Relaxed structures from a DFT study of interstitial H near the interface of Hf0.5Zr0.5O2/SiO2 on Si(001)

They can include metastable forms and reference structures, such as a clean host or a free molecule. Learned potentials proposed many of the starting structures, and made any amorphous part.

A periodic cell (H5Hf17O130Si122Zr16, net moment 1 μB), relaxed in r2SCAN:
290
Lattice="10.8885 0 0 0 10.8885 0 1.0861 -0.355 38.0228" pbc="T T T"
O 2.859 2.742 0.143
O 8.318 8.117 0.203
Si 4.039 3.867 0.29
Si 9.461 9.274 0.265
Si 1.598 1.744 0.418
Si 2.012 7.058 0.385
Si 4.112 9.395 0.431
Si 7.202 6.972 0.502
Si 7.515 1.806 0.576
Si 9.185 3.587 0.612
Si 0.245 8.155 1.544
Si 2.832 0.065 1.618
Si 8.489 0.026 1.718
Si 5.678 2.791 1.66
Si 3.037 5.471 1.731
Si 8.306 5.39 1.807
Si 5.637 8.195 1.755
Si 0.11 2.775 1.859
Si 4.283 1.385 2.986
Si 9.787 6.801 2.998
Si 1.535 9.542 2.997
Si 1.567 4.171 3.083
Si 4.344 6.808 3.15
Si 7.041 9.577 3.05
Si 9.792 1.301 3.196
Si 6.93 4.103 3.176
Si 5.638 0.028 4.386
Si 2.927 2.733 4.389
Si 8.362 2.709 4.446
Si 0.213 5.503 4.442
Si 2.912 8.207 4.389
Si 8.415 8.177 4.374
Si 0.262 10.842 4.497
Si 5.668 5.481 4.559
Si 7.013 1.342 5.777
Si 1.606 1.374 5.803
Si 4.237 4.111 5.813
Si 9.741 4.1 5.779
Si 1.537 6.891 5.776
Si 7.075 6.855 5.823
Si 9.741 9.508 5.803
Si 4.291 9.551 5.767
Si 8.379 -0.003 7.119
Si 0.218 2.74 7.139
Si 2.875 5.525 7.124
Si 5.668 8.207 7.146
Si 2.96 0.021 7.166
Si 5.668 2.724 7.155
Si 8.411 5.46 7.172
Si 11.088 8.184 7.172
H 4.454 4.028 7.523
Si 4.326 1.377 8.532
Si 9.729 1.365 8.482
Si 1.569 4.131 8.491
Si 7.027 4.09 8.51
Si 4.297 6.82 8.491
Si 9.756 6.821 8.549
Si 1.577 9.538 8.509
Si 7.041 9.554 8.512
Si 11.068 -0.011 9.839
Si 2.97 2.8 9.834
Si 5.709 0.031 9.876
Si 8.367 2.71 9.862
Si 5.654 5.451 9.858
Si 11.11 5.454 9.893
Si 2.959 8.19 9.862
Si 8.376 8.185 9.889
Si 1.573 1.397 11.078
Si 9.696 4.095 11.207
Si 1.596 6.831 11.228
Si 6.992 6.823 11.229
Si 4.361 9.546 11.205
Si 7.038 1.37 11.297
Si 4.328 4.114 11.279
Si 9.716 9.547 11.278
Si 2.975 0.098 12.41
Si 11.073 2.667 12.447
Si 2.977 5.524 12.615
Si 8.345 5.47 12.586
Si 5.688 8.192 12.64
Si 11.12 8.184 12.591
Si 8.34 -0.027 12.709
Si 5.688 2.741 12.669
Si 1.541 4.052 13.726
Si 1.677 9.62 13.76
Si 4.29 1.321 13.941
Si 9.794 1.337 13.945
Si 9.74 6.825 13.943
Si 7.021 4.131 14.048
Si 4.262 6.931 14.059
Si 7.01 9.492 14.167
Si 2.637 2.527 15.081
Si 10.948 5.195 15.087
Si 0.568 0.196 15.182
Si 8.738 2.979 15.211
Si 3.287 8.784 15.237
Si 5.856 5.779 15.329
Si 5.103 10.411 15.255
Si 8.249 7.858 15.472
O 1.579 1.402 15.627
O 9.857 4.096 15.698
O 7.069 6.776 15.784
H 0.852 5.828 16.165
O 3.074 3.337 16.421
O 8.188 2.206 16.544
O 11.211 10.262 16.585
H 5.378 -0.043 16.655
O 5.107 5.434 16.737
O 2.499 8.663 16.704
O 8.921 8.122 16.957
Si 1.296 9.375 17.556
O 6.49 3.595 17.903
Si 7.865 2.749 18.035
Si 2.597 3.395 17.967
O 10.034 5.935 17.987
O 1.074 3.995 18.074
Si 5.313 4.678 18.141
Si 9.792 7.526 18.202
O 11.233 8.26 18.242
O 9.234 3.498 18.528
O 2.673 1.914 18.587
Si 10.512 4.522 18.645
O 3.83 4.224 18.652
O 1.981 10.272 18.716
O 7.439 1.55 19.005
O 5.932 5.609 19.314
Si 2.073 0.775 19.547
O 9.005 7.76 19.631
O 0.568 1.278 19.916
O 6.646 10.118 20.003
O 10.755 4.789 20.214
Si 7.523 0.584 20.284
O 9.118 0.279 20.453
Si 6.384 5.238 20.827
O 2.942 0.608 20.895
Si 10.382 1.047 21.076
O 7.839 4.599 21.089
Si 9.213 8.033 21.223
Hf 6.002 8.841 21.338
O 5.305 4.187 21.471
O 6.37 6.712 21.527
O 10.408 8.986 21.547
O 7.081 1.245 21.681
O 3.279 5.779 21.706
Zr 9.744 4.502 21.829
O 10.033 2.438 21.906
O 4.15 8.264 21.936
O 7.877 8.626 22.047
O 9.355 6.639 22.098
O 2.873 3.164 22.197
Si 3.912 4.385 22.234
O 1.556 7.692 22.194
O 11.02 0.303 22.372
Si 3.028 7.2 22.418
O 5.404 10.31 22.61
Hf 3.163 1.065 22.806
Zr 0.689 9.244 23.144
O 11.32 4.819 23.174
O 2.579 9.993 23.311
Zr 7.603 6.671 23.366
Hf 6.591 0.881 23.575
O 4.907 1.971 23.616
O 1.604 1.834 23.765
O 3.857 4.612 23.894
O 6.476 5.043 23.855
Hf 10.442 1.568 23.98
O 8.422 1.994 24.035
O 8.875 4.896 23.962
O 3.35 7.215 24.092
O 5.887 7.641 24.093
Hf 1.862 3.844 24.212
Zr 4.44 9.222 24.167
O 11.486 7.849 24.722
Zr 10.445 6.038 24.787
O 8.741 7.483 24.84
O 10.633 10.654 24.794
O 6.261 10.172 24.925
Hf 5.048 5.952 25.028
O 3.724 0.344 25.112
Zr 7.528 3.64 25.065
O 11 3.098 25.298
O 1.408 5.488 25.511
O 6.591 1.7 25.585
Zr 4.55 2.23 25.789
O 2.708 3.033 25.953
O 5.599 4.05 25.972
Hf 2.159 7.332 26.068
O 3.718 8.777 26.088
O 6.719 6.29 26.365
O 3.78 6.057 26.567
O 8.634 9.76 26.59
O 9.795 6.005 26.667
Zr 6.831 -0.239 26.812
Hf 8.312 7.597 26.845
Hf 10.537 10.455 26.842
O 1.467 0.8 26.921
O 1.273 9.133 26.932
O 8.006 3.759 26.972
Zr 3.031 10.484 26.971
O 9.94 1.485 27.113
Hf 0.928 2.738 27.203
O 4.725 0.887 27.406
O 6.524 8.803 27.627
Zr 6.501 4.935 27.945
O 1.891 6.878 28.107
O 9.961 7.929 28.116
O 7.295 1.143 28.247
O 10.398 3.934 28.269
O 2.245 3.764 28.394
Hf 8.885 2.518 28.464
O 4.906 3.651 28.482
Zr 3.355 5.477 28.559
O 8.027 6.184 28.613
Hf 9.958 5.87 28.833
O 5.213 6.406 28.924
O 10.61 10.345 28.937
O 2.776 9.71 28.958
Zr 11.712 8.522 29.061
Zr 5.615 1.885 29.272
O 0.906 1.874 29.435
O 7.295 3.475 29.477
Hf 5.779 8.334 29.465
O 5.416 10.471 29.722
O 3.731 1.502 29.961
O 11.075 6.935 30.21
Hf 2.35 2.957 30.285
O 9.251 1.885 30.358
O 2.911 5.093 30.455
O 7.383 8.202 30.463
Hf 3.614 10.363 30.599
Zr 10.883 0.495 30.674
O 9.543 4.685 30.811
O 4.419 8.473 30.977
O 0.903 9.368 30.985
O 5.835 2.524 31.331
Zr 7.915 3.258 31.494
O 1.973 0.869 31.687
O 1.041 3.689 31.727
Si 10.572 4.514 32.036
Si 7.71 8.419 32.029
O 3.488 3.363 32.164
O 7.076 4.97 32.159
Hf 11.163 7.87 32.234
O 2.395 7.221 32.344
O 9.172 7.864 32.297
O 9.878 0.125 32.396
O 7.463 9.971 32.389
Si 4.829 2.605 32.611
Zr 2.511 5.182 32.562
O 7.787 1.719 32.733
O 11.22 5.82 32.718
O 3.217 9.845 32.779
O 6.503 7.618 32.863
Si 8.397 0.259 33.025
O 4.279 1.118 32.996
Hf 4.06 7.963 33.042
Si 2.761 0.484 33.08
O 9.757 3.604 33.148
O 4.733 5.961 33.05
Si 6.38 5.964 33.192
O 5.438 3.336 33.938
O 11.201 8.726 34.023
O 1.935 0.788 34.4
O 2.433 5.224 34.525
O 8.238 0.072 34.645
O 7.192 5.847 34.602
Si 9.983 3.448 34.808
O 3.413 7.642 34.905
O 11.508 2.892 35.15
O 8.79 2.517 35.339
O 9.261 7.476 35.334
O 3.483 2.562 35.418
O 9.641 4.921 35.368
Si 1.957 1.967 35.526
Si 5.11 2.821 35.468
Si 2.445 6.484 35.542
Si 10.755 8.154 35.455
O 6.194 1.594 35.621
Si 8.491 6.069 35.565
Si 7.804 1.259 35.654
O 11.825 7.002 35.839
O 5.44 3.832 36.707
O 10.8 9.244 36.691
O 1.867 1.283 36.994
O 2.883 5.911 37.001
O 7.872 6.002 37.066
O 8.156 0.803 37.154
H 5.855 9.607 37.245
H 10.752 3.659 37.304
O 4.112 7.91 37.973

A periodic cell (H5Hf17O130Si122Zr16, net moment 1 μB), relaxed in r2SCAN:
290
Lattice="10.8885 0 0 0 10.8885 0 1.0861 -0.355 38.0228" pbc="T T T"
O 2.874 2.757 0.124
O 8.347 8.136 0.186
Si 9.486 9.297 0.245
Si 4.048 3.89 0.265
Si 1.616 1.756 0.405
Si 2.045 7.08 0.361
Si 4.143 9.415 0.405
Si 7.232 6.992 0.489
Si 7.535 1.828 0.555
Si 9.212 3.603 0.591
Si 0.286 8.183 1.509
Si 2.859 0.079 1.598
Si 5.702 2.834 1.621
Si 8.511 0.049 1.699
Si 3.049 5.489 1.714
Si 5.666 8.221 1.734
Si 0.129 2.788 1.846
Si 8.347 5.41 1.788
Si 4.301 1.434 2.939
Si 9.846 6.821 2.96
Si 1.56 9.557 2.985
Si 7.067 9.602 3.032
Si 6.953 4.136 3.148
Si 1.585 4.182 3.069
Si 4.37 6.829 3.116
Si 9.808 1.319 3.188
Si 5.662 0.092 4.338
Si 8.473 8.197 4.321
Si 8.37 2.734 4.434
Si 2.956 2.763 4.371
Si 0.241 5.516 4.438
Si 2.938 8.207 4.377
Si 0.286 -0.03 4.485
Si 5.666 5.496 4.529
Si 7.147 6.857 5.731
Si 4.303 9.627 5.692
Si 1.629 1.39 5.789
Si 7.005 1.39 5.781
Si 4.279 4.101 5.806
Si 9.75 4.114 5.777
Si 1.593 6.869 5.789
Si 9.766 9.519 5.793
Si 5.906 8.439 6.887
Si 8.4 0.031 7.114
Si 0.214 2.727 7.131
Si 5.651 2.741 7.146
Si 2.865 5.423 7.135
Si 2.97 0.029 7.164
Si 8.404 5.47 7.169
Si 0.22 8.171 7.17
H 4.99 7.464 7.79
Si 4.324 1.388 8.534
Si 9.734 1.374 8.494
Si 1.54 4.09 8.511
Si 7.009 4.095 8.505
Si 9.755 6.817 8.549
Si 1.585 9.535 8.507
Si 7.086 9.604 8.523
Si 4.032 6.54 8.797
Si 11.063 -0.024 9.846
Si 5.69 0.027 9.882
Si 8.348 2.71 9.866
Si 2.956 2.776 9.858
Si 5.658 5.379 9.95
Si 11.093 5.443 9.905
Si 2.894 8.189 9.941
Si 8.368 8.171 9.891
Si 1.566 1.371 11.102
Si 9.678 4.084 11.22
Si 4.359 9.534 11.224
Si 7.023 1.358 11.31
Si 4.312 4.06 11.336
Si 1.546 6.817 11.277
Si 6.987 6.816 11.251
Si 9.7 9.533 11.29
Si 2.967 0.076 12.437
Si 11.058 2.651 12.457
Si 2.957 5.505 12.629
Si 8.331 5.455 12.607
Si 11.074 8.17 12.635
Si 8.323 -0.041 12.718
Si 5.674 2.693 12.719
Si 5.673 8.174 12.661
Si 1.526 4.032 13.741
Si 1.661 9.598 13.78
Si 4.277 1.283 13.986
Si 9.78 1.318 13.955
Si 9.711 6.803 13.982
Si 7.008 4.112 14.069
Si 4.241 6.905 14.072
Si 6.995 9.476 14.183
Si 2.62 2.507 15.099
Si 10.938 5.175 15.106
Si 0.553 0.179 15.198
Si 8.729 2.962 15.224
Si 5.834 5.761 15.345
Si 3.267 8.753 15.255
Si 5.085 10.372 15.288
Si 8.222 7.838 15.495
O 1.552 1.393 15.648
O 9.851 4.071 15.718
O 7.03 6.771 15.813
H 0.847 5.806 16.18
O 3.058 3.326 16.433
O 8.176 2.187 16.555
O 11.196 10.241 16.598
H 5.364 -0.092 16.69
O 5.078 5.411 16.746
O 2.477 8.63 16.72
O 8.897 8.11 16.976
Si 1.278 9.352 17.57
O 6.48 3.586 17.909
Si 7.852 2.735 18.043
Si 2.584 3.378 17.979
O 10.015 5.918 17.991
O 1.061 3.978 18.087
Si 5.297 4.661 18.152
Si 9.772 7.508 18.214
O 11.213 8.243 18.259
O 9.222 3.48 18.54
O 2.663 1.893 18.589
O 3.818 4.202 18.669
Si 10.498 4.507 18.652
O 1.968 10.251 18.725
O 7.42 1.537 19.011
O 5.917 5.599 19.319
Si 2.063 0.756 19.551
O 8.986 7.739 19.642
O 11.447 1.264 19.917
O 6.638 10.102 20.005
O 10.744 4.782 20.219
Si 7.513 0.569 20.287
O 9.109 0.267 20.451
Si 6.375 5.228 20.83
O 2.932 0.593 20.899
Si 10.372 1.036 21.076
O 7.831 4.59 21.089
Si 9.203 8.021 21.23
Hf 5.993 8.828 21.343
O 5.299 4.176 21.474
O 6.364 6.702 21.529
O 10.399 8.975 21.544
O 7.075 1.231 21.684
O 3.271 5.768 21.706
Zr 9.733 4.49 21.832
O 10.024 2.427 21.905
O 4.14 8.253 21.933
O 9.348 6.629 22.107
O 7.869 8.616 22.056
O 2.865 3.153 22.197
Si 3.904 4.374 22.234
O 1.546 7.681 22.193
O 11.008 0.292 22.373
Si 3.019 7.19 22.416
O 5.392 10.302 22.61
Hf 3.157 1.054 22.809
Zr 0.68 9.234 23.143
O 11.312 4.809 23.172
O 2.57 9.982 23.311
Zr 7.596 6.663 23.369
Hf 6.584 0.87 23.576
O 4.902 1.964 23.615
O 1.596 1.823 23.763
O 3.849 4.602 23.894
O 6.468 5.033 23.852
Hf 10.435 1.558 23.98
O 8.415 1.985 24.034
O 8.867 4.887 23.964
O 3.343 7.205 24.09
O 5.878 7.633 24.09
Hf 1.854 3.833 24.209
Zr 4.431 9.213 24.166
O 11.48 7.841 24.72
Zr 10.439 6.03 24.784
O 8.736 7.477 24.839
O 10.625 10.643 24.793
O 6.253 10.163 24.924
Hf 5.04 5.943 25.025
O 3.717 0.337 25.105
Zr 7.521 3.631 25.062
O 10.994 3.089 25.296
O 1.402 5.48 25.508
O 6.585 1.691 25.585
Zr 4.544 2.224 25.785
O 2.701 3.024 25.951
O 5.593 4.042 25.971
Hf 2.152 7.324 26.064
O 3.711 8.769 26.086
O 6.714 6.283 26.358
O 3.774 6.05 26.564
O 8.626 9.756 26.587
O 9.791 6 26.664
Zr 6.823 -0.245 26.81
Hf 8.306 7.592 26.842
Hf 10.529 10.448 26.84
O 1.46 0.793 26.916
O 1.267 9.127 26.928
O 8.002 3.754 26.967
Zr 3.024 10.479 26.965
O 9.934 1.478 27.108
Hf 0.924 2.732 27.201
O 4.718 0.881 27.401
O 6.518 8.794 27.621
Zr 6.498 4.931 27.941
O 1.886 6.872 28.103
O 9.957 7.927 28.109
O 7.291 1.139 28.244
O 10.394 3.929 28.264
O 2.241 3.761 28.389
Hf 8.881 2.513 28.458
O 4.902 3.648 28.479
Zr 3.353 5.473 28.555
O 8.023 6.181 28.608
Hf 9.955 5.866 28.827
O 5.211 6.401 28.919
O 10.605 10.341 28.934
O 2.771 9.705 28.95
Zr 11.71 8.519 29.055
Zr 5.611 1.882 29.266
O 0.905 1.869 29.427
O 7.293 3.473 29.47
Hf 5.778 8.328 29.459
O 5.413 10.465 29.713
O 3.729 1.497 29.956
O 11.072 6.932 30.203
Hf 2.349 2.953 30.279
O 9.25 1.884 30.353
O 2.91 5.089 30.451
O 7.384 8.201 30.456
Hf 3.611 10.358 30.59
Zr 10.882 0.493 30.669
O 9.542 4.685 30.802
O 4.416 8.468 30.967
O 0.905 9.366 30.977
O 5.834 2.522 31.321
Zr 7.913 3.259 31.486
O 1.972 0.868 31.681
O 1.039 3.686 31.718
Si 10.571 4.513 32.026
Si 7.711 8.42 32.022
O 3.485 3.359 32.158
O 7.078 4.971 32.153
Hf 11.164 7.867 32.224
O 2.396 7.217 32.334
O 9.173 7.865 32.292
O 9.877 0.125 32.391
O 7.463 9.972 32.381
Si 4.829 2.602 32.601
Zr 2.51 5.18 32.555
O 7.785 1.719 32.725
O 11.22 5.818 32.71
O 3.219 9.844 32.769
O 6.504 7.618 32.855
Si 8.396 0.26 33.017
O 4.281 1.116 32.988
O 4.737 5.96 33.047
Hf 4.062 7.961 33.03
Si 2.763 0.482 33.072
O 9.755 3.605 33.138
Si 6.384 5.965 33.187
O 5.443 3.335 33.923
O 11.212 8.729 34.008
O 1.939 0.787 34.394
O 2.432 5.229 34.518
O 8.235 0.076 34.638
O 7.2 5.853 34.596
Si 9.986 3.452 34.797
O 3.414 7.65 34.892
O 11.511 2.893 35.135
O 8.791 2.524 35.328
O 9.271 7.485 35.322
O 3.486 2.568 35.401
O 9.649 4.927 35.356
Si 10.764 8.163 35.443
Si 1.961 1.971 35.514
Si 5.112 2.829 35.453
Si 2.449 6.491 35.531
Si 7.807 1.265 35.645
O 6.197 1.603 35.619
Si 8.502 6.077 35.554
O 11.831 7.011 35.834
O 5.439 3.855 36.681
O 10.815 9.263 36.669
O 1.877 1.293 36.986
O 2.899 5.923 36.986
O 8.169 0.81 37.142
O 7.89 6.016 37.059
H 5.884 9.638 37.223
H 10.788 3.675 37.287
O 4.162 7.915 37.94

A periodic cell (H5Hf17O130Si122Zr16, charge +1), relaxed in r2SCAN:
290
Lattice="10.8885 0 0 0 10.8885 0 1.0861 -0.355 38.0228" pbc="T T T"
O 2.847 2.751 0.159
O 8.319 8.135 0.216
Si 9.459 9.294 0.244
Si 4.022 3.882 0.269
Si 1.581 1.753 0.401
Si 2.006 7.066 0.356
Si 4.105 9.411 0.394
Si 7.198 6.991 0.482
Si 7.506 1.825 0.552
Si 9.179 3.606 0.589
Si 0.248 8.174 1.527
Si 2.823 0.069 1.598
Si 5.671 2.816 1.643
Si 8.479 0.047 1.708
Si 3.017 5.484 1.72
Si 5.632 8.225 1.733
Si 0.093 2.789 1.848
Si 8.301 5.405 1.794
Si 4.273 1.398 2.943
Si 9.791 6.814 2.967
Si 1.529 9.554 2.99
Si 7.037 9.596 3.036
Si 1.556 4.173 3.064
Si 4.339 6.829 3.111
Si 9.777 1.32 3.188
Si 6.918 4.132 3.16
Si 5.634 0.07 4.367
Si 2.934 2.745 4.361
Si 8.341 2.734 4.449
Si 0.193 5.505 4.431
Si 2.911 8.213 4.388
Si 8.416 8.181 4.351
Si 0.253 -0.029 4.492
Si 5.628 5.504 4.541
Si 4.276 9.606 5.741
Si 1.594 1.404 5.78
Si 6.967 1.402 5.79
Si 4.224 4.105 5.788
Si 9.711 4.125 5.785
Si 1.532 6.876 5.764
Si 7.053 6.885 5.787
Si 9.723 9.527 5.786
Si 8.355 0.025 7.118
Si 0.203 2.752 7.139
Si 2.828 5.468 7.106
Si 5.686 8.299 7.103
Si 2.943 0.055 7.161
Si 5.627 2.778 7.164
Si 8.356 5.477 7.19
Si 11.073 8.186 7.164
H 5.474 5.667 7.457
Si 4.519 6.61 8.277
Si 9.75 1.341 8.476
Si 4.322 1.393 8.531
Si 1.551 4.116 8.515
Si 7.024 4.07 8.55
Si 9.745 6.816 8.542
Si 1.617 9.501 8.479
Si 7.043 9.575 8.527
Si 11.095 -0.047 9.845
Si 2.999 8.146 9.844
Si 5.703 0.044 9.891
Si 8.388 2.675 9.883
Si 2.967 2.793 9.858
Si 11.095 5.448 9.904
Si 8.374 8.178 9.898
Si 5.704 5.402 9.984
Si 1.582 1.37 11.083
Si 9.701 4.078 11.221
Si 1.621 6.813 11.209
Si 4.383 9.503 11.187
Si 7.045 1.353 11.317
Si 4.32 4.087 11.333
Si 7.016 6.826 11.279
Si 9.725 9.53 11.281
Si 2.97 0.059 12.418
Si 11.083 2.651 12.468
Si 8.36 5.44 12.627
Si 2.969 5.514 12.644
Si 11.134 8.168 12.598
Si 8.345 -0.048 12.731
Si 5.7 2.712 12.707
Si 5.699 8.192 12.678
Si 1.546 4.036 13.747
Si 1.687 9.589 13.773
Si 4.293 1.279 13.948
Si 9.803 1.316 13.951
Si 9.761 6.803 13.957
Si 7.026 4.106 14.077
Si 4.265 6.92 14.072
Si 7.022 9.483 14.201
Si 2.643 2.507 15.098
Si 10.961 5.174 15.12
Si 0.573 0.172 15.205
Si 8.748 2.951 15.244
Si 3.295 8.767 15.27
Si 5.114 10.398 15.292
Si 5.859 5.765 15.354
Si 8.265 7.839 15.494
O 1.577 1.386 15.627
O 9.864 4.074 15.707
O 7.085 6.754 15.779
H 0.87 5.806 16.191
O 3.087 3.31 16.431
O 8.204 2.171 16.565
O 11.221 10.232 16.594
H 5.38 -0.036 16.686
O 5.096 5.44 16.75
O 2.502 8.64 16.722
O 8.936 8.102 16.967
Si 1.301 9.353 17.586
O 6.51 3.607 17.86
Si 2.606 3.373 17.984
O 10.042 5.912 17.983
Si 7.867 2.741 18.052
O 1.083 3.978 18.075
Si 5.323 4.668 18.151
Si 9.798 7.499 18.223
O 11.239 8.235 18.256
O 9.244 3.48 18.529
O 2.68 1.889 18.588
O 3.844 4.201 18.656
Si 10.522 4.504 18.662
O 1.986 10.258 18.729
O 7.402 1.563 19.024
O 5.943 5.595 19.317
Si 2.079 0.762 19.567
O 9.001 7.738 19.635
O 0.575 1.269 19.921
O 6.643 10.111 20.002
O 10.765 4.781 20.222
Si 7.518 0.576 20.292
O 9.119 0.286 20.422
Si 6.39 5.234 20.838
O 2.95 0.596 20.907
Si 10.377 1.044 21.074
O 7.845 4.591 21.084
Si 9.214 8.028 21.228
Hf 6 8.841 21.351
O 5.308 4.184 21.472
O 6.377 6.712 21.524
O 10.414 8.981 21.524
O 7.092 1.229 21.694
O 3.28 5.772 21.702
Zr 9.744 4.497 21.842
O 10.03 2.436 21.899
O 4.147 8.259 21.923
O 7.882 8.628 22.05
O 9.356 6.636 22.102
O 2.878 3.156 22.198
Si 3.913 4.38 22.236
O 1.554 7.686 22.187
O 10.998 0.294 22.372
Si 3.027 7.195 22.413
O 5.394 10.314 22.615
Hf 3.17 1.06 22.824
Zr 0.686 9.237 23.139
O 11.322 4.817 23.173
O 2.572 9.986 23.311
Zr 7.604 6.675 23.372
Hf 6.591 0.876 23.589
O 4.913 1.976 23.623
O 1.598 1.829 23.759
O 6.477 5.045 23.849
O 3.855 4.611 23.894
Hf 10.438 1.561 23.983
O 8.419 1.994 24.036
O 8.875 4.894 23.959
O 3.35 7.214 24.086
O 5.885 7.644 24.083
Hf 1.862 3.839 24.212
Zr 4.433 9.22 24.169
O 11.486 7.843 24.715
Zr 10.445 6.034 24.79
O 8.744 7.483 24.841
O 10.629 10.647 24.793
O 6.254 10.169 24.929
Hf 5.046 5.952 25.023
O 3.718 0.347 25.101
Zr 7.526 3.639 25.063
O 10.997 3.097 25.295
O 1.408 5.485 25.511
O 6.592 1.697 25.593
Zr 4.551 2.234 25.797
O 2.705 3.028 25.951
O 5.598 4.051 25.965
Hf 2.156 7.33 26.064
O 3.713 8.777 26.086
O 6.717 6.288 26.357
O 3.779 6.057 26.564
O 8.628 9.758 26.589
O 9.792 6.002 26.667
Zr 6.824 -0.244 26.817
Hf 8.307 7.597 26.845
Hf 10.53 10.453 26.839
O 1.459 0.799 26.917
O 1.267 9.131 26.927
O 8.003 3.759 26.97
Zr 3.023 10.485 26.964
O 9.933 1.484 27.107
Hf 0.921 2.737 27.199
O 4.719 0.88 27.404
O 6.52 8.794 27.626
Zr 6.496 4.934 27.939
O 1.886 6.875 28.103
O 9.957 7.928 28.113
O 7.291 1.138 28.25
O 10.393 3.931 28.269
O 2.24 3.761 28.391
Hf 8.879 2.515 28.46
O 4.901 3.641 28.465
Zr 3.349 5.474 28.551
O 8.021 6.183 28.61
Hf 9.952 5.868 28.829
O 5.208 6.399 28.922
O 2.768 9.708 28.949
O 10.603 10.343 28.934
Zr 11.709 8.521 29.054
Zr 5.609 1.882 29.266
O 0.898 1.871 29.431
O 7.287 3.474 29.473
Hf 5.773 8.328 29.46
O 5.408 10.463 29.715
O 3.726 1.499 29.96
O 11.068 6.936 30.208
Hf 2.343 2.953 30.279
O 9.243 1.886 30.358
O 2.907 5.091 30.451
O 7.378 8.201 30.46
Hf 3.606 10.359 30.589
Zr 10.875 0.494 30.669
O 9.533 4.686 30.807
O 4.41 8.468 30.973
O 0.902 9.37 30.978
O 5.828 2.522 31.326
Zr 7.906 3.258 31.485
O 1.967 0.871 31.684
O 1.033 3.691 31.72
Si 10.564 4.517 32.029
Si 7.702 8.423 32.025
O 3.477 3.362 32.161
O 7.07 4.97 32.157
Hf 11.154 7.869 32.218
O 2.386 7.222 32.339
O 9.163 7.868 32.301
O 9.871 0.124 32.394
O 7.452 9.974 32.386
Zr 2.502 5.185 32.546
Si 4.82 2.605 32.602
O 7.78 1.724 32.737
O 11.21 5.822 32.714
O 3.214 9.848 32.776
O 6.494 7.62 32.858
Si 8.389 0.262 33.017
O 4.272 1.124 33.005
O 4.724 5.962 33.047
Hf 4.053 7.965 33.028
Si 2.756 0.485 33.073
O 9.75 3.607 33.144
Si 6.371 5.967 33.183
O 5.429 3.342 33.93
O 11.202 8.729 34.013
O 1.927 0.791 34.395
O 2.416 5.223 34.517
O 8.229 0.075 34.642
O 7.183 5.853 34.597
Si 9.973 3.454 34.797
O 3.405 7.645 34.9
O 11.497 2.897 35.151
O 8.784 2.526 35.344
O 9.256 7.485 35.336
O 3.473 2.567 35.425
O 9.634 4.926 35.367
Si 10.753 8.159 35.439
Si 1.946 1.973 35.511
Si 5.099 2.827 35.452
Si 8.485 6.077 35.548
Si 2.434 6.486 35.523
Si 7.795 1.266 35.639
O 6.185 1.605 35.624
O 11.82 7.013 35.847
O 5.421 3.842 36.696
O 10.793 9.257 36.677
O 1.853 1.292 36.987
O 2.872 5.91 36.987
O 8.142 0.809 37.146
O 7.867 6.016 37.057
H 5.838 9.63 37.209
H 10.761 3.692 37.294
O 4.121 7.906 37.958
